Relaxed point defects in SrSnO3 (R-3)

Each is one defect in a periodic cell, named by the atoms that it adds and removes. Nearby atoms may have rearranged, and its site needn't be the most stable one. Unless it was free, the lattice is the bulk crystal's, which may come from another functional.

One O vacancy (O41Sn14Sr14), relaxed in r2SCAN:
69
Lattice="2.8047 8.0966 -5.3977 -5.6095 6.4773 5.3977 8.4142 1.6193 5.3977" pbc="T T T"
Sn 2.734 8.093 -2.927
Sn 5.533 9.611 -2.395
O 1.607 3.561 -1.465
O 2.413 6.609 -1.451
O 1.777 9.329 -1.507
O 7.483 9.414 -1.529
O -0.572 11.394 -1.475
Sr 0.061 6.463 -0.581
Sr 5.533 6.453 -0.531
Sr 2.778 11.315 -0.498
Sr 8.355 8.048 0.479
Sr 0.018 12.984 0.548
Sr -0.014 3.3 0.559
Sr 2.719 8.06 0.667
O 1.037 1.314 1.439
O 1.082 5.237 1.506
O 6.654 5.191 1.498
O -1.596 6.131 1.491
O 3.974 6.166 1.507
O 0.511 8.035 1.502
O 6.136 8.037 1.48
O 3.804 10.017 1.546
O 1.127 11.06 1.545
O -2.212 12.857 1.526
O 3.379 12.858 1.541
O 3.319 3.094 1.621
O -1.796 10.028 1.558
O 9.344 9.959 1.573
O 6.724 11.111 1.58
Sn 2.811 14.579 2.545
Sn -2.79 4.839 2.577
Sn 2.796 4.83 2.596
Sn 8.406 4.859 2.569
Sn -0.034 9.705 2.591
Sn 5.575 9.715 2.57
Sn -0.003 6.474 2.847
Sn 5.597 6.472 2.829
Sn -2.803 11.328 2.865
Sn 2.765 11.33 2.866
Sn 8.382 11.32 2.881
O 7.806 3.307 3.882
O -1.146 5.098 3.877
O 4.451 5.13 3.888
O -3.825 6.143 3.891
O 1.779 6.226 3.85
O 7.355 6.16 3.864
O -0.644 8.149 3.877
O 5.013 8.156 3.867
O 1.6 9.963 3.898
O 7.225 9.96 3.91
O -1.067 10.974 3.922
O 4.516 10.972 3.912
O 2.139 13.021 3.871
O 4.485 14.771 3.853
O 2.185 3.386 3.97
Sr 5.595 3.26 4.902
Sr -2.852 8.113 4.939
Sr 2.82 8.142 4.898
Sr 5.616 12.908 4.889
Sr 2.777 4.907 5.949
Sr -0.07 9.663 6.008
Sr 5.655 9.651 5.964
O -1.711 6.828 6.887
O 3.896 6.829 6.924
O 1.22 7.816 6.907
O 6.206 4.742 6.962
O 3.442 9.661 6.96
O 3.955 12.735 6.972
Sn 2.823 8.088 8.261
